Relaxed point defects in PbP2N4 (Pna21)

Each is one defect in a periodic cell, named by the atoms that it adds and removes. Nearby atoms may have rearranged, and its site needn't be the most stable one. Unless it was free, the lattice is the bulk crystal's, which may come from another functional.

Si in place of one P atom (N64P31Pb16Si, charge -1), loosely relaxed in r2SCAN+rVV10:
112
Lattice="9.6849 -7.7998 0 -9.6849 -7.7998 0 0 -7.7998 -9.7068" pbc="T T T"
N 3.049 -19.286 -9.373
N -3.224 -18.622 -9.384
N -8.044 -16.535 -9.423
N 1.662 -16.478 -9.374
N -1.856 -15.775 -9.377
N 7.826 -15.796 -9.389
N 2.974 -11.512 -9.396
N -3.153 -10.813 -9.402
N -2.003 -20.902 -9.009
N -6.701 -14.172 -9.004
N 2.897 -14.202 -8.982
N -1.893 -13.077 -8.977
N 0.216 -21.952 -8.884
N 0.284 -14.223 -8.823
N -4.501 -13.064 -8.821
N 5.087 -13.083 -8.82
Pb 0.884 -18.627 -8.558
Pb -4.021 -16.506 -8.559
Pb 5.691 -16.52 -8.562
P 8.392 -14.514 -8.558
P -6.059 -12.77 -8.551
Si -8.081 -15.055 -8.538
P 1.608 -15.074 -8.528
P -1.266 -14.525 -8.532
P 3.538 -12.759 -8.537
P -3.192 -12.208 -8.53
P 6.414 -12.228 -8.539
Pb 0.812 -10.717 -8.548
N -1.649 -14.739 -6.963
N 8.021 -14.737 -6.976
N -6.465 -12.557 -6.979
N 3.165 -12.551 -6.964
N 6.654 -11.891 -6.952
N 1.84 -15.417 -6.945
N -2.96 -11.856 -6.95
N 1.809 -7.594 -6.862
N 1.942 -18.11 -6.556
N -2.909 -17.002 -6.562
N 1.918 -10.295 -6.528
N -2.919 -9.18 -6.547
N -0.281 -17 -6.389
N -5.116 -10.303 -6.379
N 4.549 -10.295 -6.383
N -0.294 -9.206 -6.363
Pb -5.758 -14.714 -6.181
Pb 8.84 -12.64 -6.164
P 1.271 -16.681 -6.105
P -1.608 -16.14 -6.106
Pb 4.008 -14.661 -6.137
Pb -0.806 -12.621 -6.125
P -6.436 -11.175 -6.106
P 3.22 -11.155 -6.095
P -3.563 -10.619 -6.095
P 6.1 -10.627 -6.104
P 1.259 -8.857 -6.063
P -1.61 -8.327 -6.103
N 1.661 -16.473 -4.539
N -1.841 -15.783 -4.526
N -6.678 -11.542 -4.53
N 3.004 -11.519 -4.514
N -3.184 -10.834 -4.526
N 6.491 -10.835 -4.537
N 1.616 -8.69 -4.473
N -1.839 -7.969 -4.521
N 2.914 -14.207 -4.131
N -1.924 -13.094 -4.132
N 2.924 -6.433 -4.116
N -1.924 -5.29 -4.136
N 0.289 -14.212 -3.977
N -4.544 -13.106 -3.956
N 5.131 -13.098 -3.962
N 0.294 -6.391 -3.94
P 1.613 -15.075 -3.679
P -1.263 -14.524 -3.681
P -6.097 -12.797 -3.683
P 3.578 -12.778 -3.672
P -3.225 -12.237 -3.667
P 6.457 -12.235 -3.68
Pb -8.849 -10.805 -3.734
Pb 0.825 -10.785 -3.677
Pb -4.013 -8.713 -3.699
Pb 5.674 -8.707 -3.715
P 1.609 -7.271 -3.651
P -1.262 -6.718 -3.673
N 1.829 -15.433 -2.101
N -1.639 -14.737 -2.111
N 3.194 -12.563 -2.105
N -2.998 -11.887 -2.089
N 6.699 -11.886 -2.098
N 1.84 -7.604 -2.063
N -1.651 -6.933 -2.105
N 3.2 -4.785 -2.112
N -7.755 -10.329 -1.77
N 1.938 -10.301 -1.694
N -2.911 -9.199 -1.707
N 6.772 -9.192 -1.729
N -5.133 -10.308 -1.552
N 4.572 -10.303 -1.555
N 9.389 -9.224 -1.571
N -0.283 -9.194 -1.52
P -6.461 -11.173 -1.273
P 3.248 -11.16 -1.253
P -3.58 -10.631 -1.256
P 6.123 -10.621 -1.265
P -8.422 -8.913 -1.263
P 8.08 -8.347 -1.264
Pb 4.019 -6.871 -1.256
Pb -0.805 -4.816 -1.268
Pb -0.769 -12.674 -1.215
P 1.27 -8.874 -1.236
P -1.613 -8.334 -1.249
Pb -5.707 -6.897 -1.248

Si in place of one P atom (N64P31Pb16Si, charge +1, atomic moments summing to 1.5 μB), relaxed in r2SCAN+rVV10:
112
Lattice="9.6849 -7.7998 0 -9.6849 -7.7998 0 0 -7.7998 -9.7068" pbc="T T T"
N 2.985 -19.227 -9.419
N -3.182 -18.643 -9.383
N -8.085 -16.508 -9.384
N 1.67 -16.454 -9.403
N -1.845 -15.778 -9.379
N 7.832 -15.818 -9.38
N 3.007 -11.498 -9.363
N -3.183 -10.847 -9.407
N -1.946 -20.922 -8.993
N -6.817 -14.245 -9.022
N 2.914 -14.19 -8.989
N -1.872 -13.085 -8.98
N 0.26 -22.033 -8.827
N 0.296 -14.225 -8.823
N -4.506 -13.08 -8.817
N 5.123 -13.094 -8.816
Pb 0.86 -18.557 -8.551
Pb 5.649 -16.532 -8.57
P -8.091 -15.093 -8.553
Pb 0.82 -10.797 -8.553
Pb -4.03 -16.53 -8.549
P 1.63 -15.066 -8.529
P 8.396 -14.551 -8.539
P -1.253 -14.534 -8.529
Si -6.147 -12.756 -8.525
P 3.575 -12.764 -8.527
P -3.185 -12.242 -8.539
P 6.454 -12.244 -8.53
N -1.644 -14.741 -6.961
N 3.188 -12.56 -6.957
N -2.966 -11.885 -6.955
N 1.822 -7.607 -6.96
N -1.663 -6.955 -6.966
N 1.856 -15.413 -6.95
N -6.498 -12.556 -6.869
N 6.691 -11.899 -6.949
N -2.899 -17.008 -6.567
N 1.941 -10.289 -6.566
N -2.901 -9.221 -6.571
N 1.95 -18.087 -6.538
N -0.272 -16.993 -6.382
N -5.106 -10.346 -6.381
N 4.569 -10.306 -6.397
N -0.28 -9.198 -6.378
P 1.279 -16.662 -6.096
P -1.606 -16.144 -6.105
Pb 4.028 -14.651 -6.114
Pb -5.684 -14.645 -6.124
Pb -0.786 -12.664 -6.1
Pb 8.875 -12.638 -6.136
P -6.46 -11.17 -6.052
P 3.236 -11.155 -6.109
P -3.549 -10.643 -6.092
P 6.121 -10.636 -6.112
P 1.275 -8.866 -6.106
P -1.613 -8.346 -6.102
N 1.651 -16.454 -4.525
N -1.84 -15.802 -4.521
N -6.668 -11.457 -4.454
N 3 -11.496 -4.528
N -3.17 -10.847 -4.526
N 6.493 -10.842 -4.539
N 1.658 -8.645 -4.537
N -1.856 -8.005 -4.523
N -1.956 -5.321 -4.156
N 2.889 -14.185 -4.135
N -1.948 -13.12 -4.137
N 2.887 -6.363 -4.136
N 0.271 -14.207 -3.962
N -4.569 -13.083 -3.96
N 5.108 -13.091 -3.975
N 0.26 -6.409 -3.988
P 1.603 -15.058 -3.667
P -1.279 -14.54 -3.671
P -6.116 -12.755 -3.652
P 3.558 -12.76 -3.681
P -3.231 -12.246 -3.667
P 6.445 -12.246 -3.691
Pb -8.871 -10.763 -3.702
Pb 0.822 -10.756 -3.717
Pb -4.04 -8.744 -3.675
Pb 5.659 -8.734 -3.717
P 1.601 -7.241 -3.685
P -1.287 -6.739 -3.688
N 1.829 -15.416 -2.087
N -1.656 -14.745 -2.102
N 3.173 -12.543 -2.118
N -2.994 -11.898 -2.088
N 1.821 -7.567 -2.098
N -1.656 -6.94 -2.114
N 3.2 -4.769 -2.079
N -2.996 -4.108 -2.108
N 1.953 -10.24 -1.775
N -7.749 -10.308 -1.712
N -2.905 -9.208 -1.704
N 6.78 -9.213 -1.725
N 9.395 -9.215 -1.556
N -5.118 -10.307 -1.531
N 4.571 -10.302 -1.544
N -0.28 -9.19 -1.524
Pb -0.809 -12.647 -1.256
P 3.214 -11.132 -1.279
P 6.124 -10.641 -1.277
P -8.424 -8.888 -1.256
P 1.271 -8.842 -1.268
P 8.072 -8.352 -1.26
P -1.614 -8.336 -1.252
Pb -5.685 -6.865 -1.262
Pb 4.025 -6.862 -1.269
Pb -0.792 -4.838 -1.298
P -6.451 -11.161 -1.24
P -3.564 -10.638 -1.244

Si in place of one P atom (N64P31Pb16Si, atomic moments summing to 0.7 μB), loosely relaxed in r2SCAN+rVV10:
112
Lattice="9.6849 -7.7998 0 -9.6849 -7.7998 0 0 -7.7998 -9.7068" pbc="T T T"
N 3.066 -19.26 -9.372
N -3.202 -18.625 -9.385
N -8.041 -16.527 -9.421
N 1.668 -16.467 -9.377
N -1.846 -15.783 -9.377
N 7.795 -15.805 -9.396
N 2.974 -11.503 -9.393
N -3.159 -10.823 -9.401
N -2.005 -20.919 -9.013
N 2.901 -14.192 -8.984
N -6.734 -14.131 -9.023
N -1.898 -13.087 -8.983
N 0.184 -22.046 -8.928
N 0.287 -14.217 -8.827
N -4.507 -13.071 -8.817
N 5.093 -13.073 -8.815
Pb 0.891 -18.585 -8.557
Pb -4.013 -16.505 -8.561
Pb 5.628 -16.582 -8.529
Si -8.063 -15.057 -8.526
P 1.612 -15.064 -8.527
P -1.262 -14.529 -8.533
P 8.35 -14.534 -8.547
P 3.541 -12.753 -8.537
P -6.06 -12.749 -8.548
P -3.19 -12.218 -8.529
P 6.418 -12.224 -8.534
Pb 0.802 -10.744 -8.531
N -1.641 -14.742 -6.963
N 8.011 -14.739 -6.968
N -6.468 -12.552 -6.977
N 3.166 -12.544 -6.964
N 6.678 -11.891 -6.954
N 1.844 -15.404 -6.944
N -2.956 -11.871 -6.949
N 1.818 -7.578 -6.856
N 1.954 -18.097 -6.559
N -2.899 -17.006 -6.566
N -2.908 -9.197 -6.551
N 1.934 -10.279 -6.537
N -0.271 -17.004 -6.392
N -5.105 -10.304 -6.384
N 4.564 -10.303 -6.389
N -0.284 -9.198 -6.375
Pb -5.732 -14.698 -6.17
P 1.28 -16.67 -6.108
P -1.599 -16.144 -6.109
Pb 4.018 -14.648 -6.132
Pb -0.796 -12.635 -6.124
Pb 8.856 -12.645 -6.139
P -6.433 -11.168 -6.11
P 3.226 -11.148 -6.097
P -3.551 -10.633 -6.095
P 6.115 -10.629 -6.106
P 1.268 -8.849 -6.065
P -1.608 -8.337 -6.101
N 1.663 -16.464 -4.54
N -1.831 -15.794 -4.527
N -6.664 -11.525 -4.529
N 3.006 -11.505 -4.516
N -3.182 -10.841 -4.525
N 6.502 -10.837 -4.539
N 1.62 -8.679 -4.477
N -1.831 -7.982 -4.52
N 2.909 -14.191 -4.131
N -1.928 -13.105 -4.137
N 2.917 -6.415 -4.121
N -1.93 -5.303 -4.144
N 0.288 -14.206 -3.973
N -4.547 -13.105 -3.957
N 5.128 -13.091 -3.964
N 0.291 -6.385 -3.946
P 1.614 -15.065 -3.682
P -1.262 -14.53 -3.686
P -6.096 -12.788 -3.679
P 3.577 -12.764 -3.674
P -3.223 -12.244 -3.668
P 6.46 -12.238 -3.684
Pb -8.828 -10.801 -3.744
Pb 0.827 -10.766 -3.681
Pb -4.014 -8.72 -3.698
Pb 5.666 -8.715 -3.725
P 1.609 -7.261 -3.653
P -1.261 -6.726 -3.674
N 1.831 -15.424 -2.104
N -1.639 -14.743 -2.115
N 3.199 -12.55 -2.105
N -2.992 -11.894 -2.089
N 1.841 -7.59 -2.066
N -1.645 -6.938 -2.105
N 3.199 -4.779 -2.11
N -2.981 -4.097 -2.102
N -7.746 -10.32 -1.767
N 1.949 -10.288 -1.699
N -2.901 -9.204 -1.709
N 6.79 -9.212 -1.746
N 4.585 -10.297 -1.564
N -5.123 -10.31 -1.546
N -0.273 -9.196 -1.525
N 9.396 -9.217 -1.52
P -6.454 -11.169 -1.269
P 3.254 -11.145 -1.257
P -3.57 -10.634 -1.256
P 6.133 -10.634 -1.267
P -8.405 -8.905 -1.271
P 8.071 -8.347 -1.272
Pb -5.681 -6.87 -1.253
Pb 4.023 -6.867 -1.258
Pb -0.79 -4.835 -1.261
Pb -0.772 -12.662 -1.247
P 1.277 -8.864 -1.24
P -1.606 -8.339 -1.249
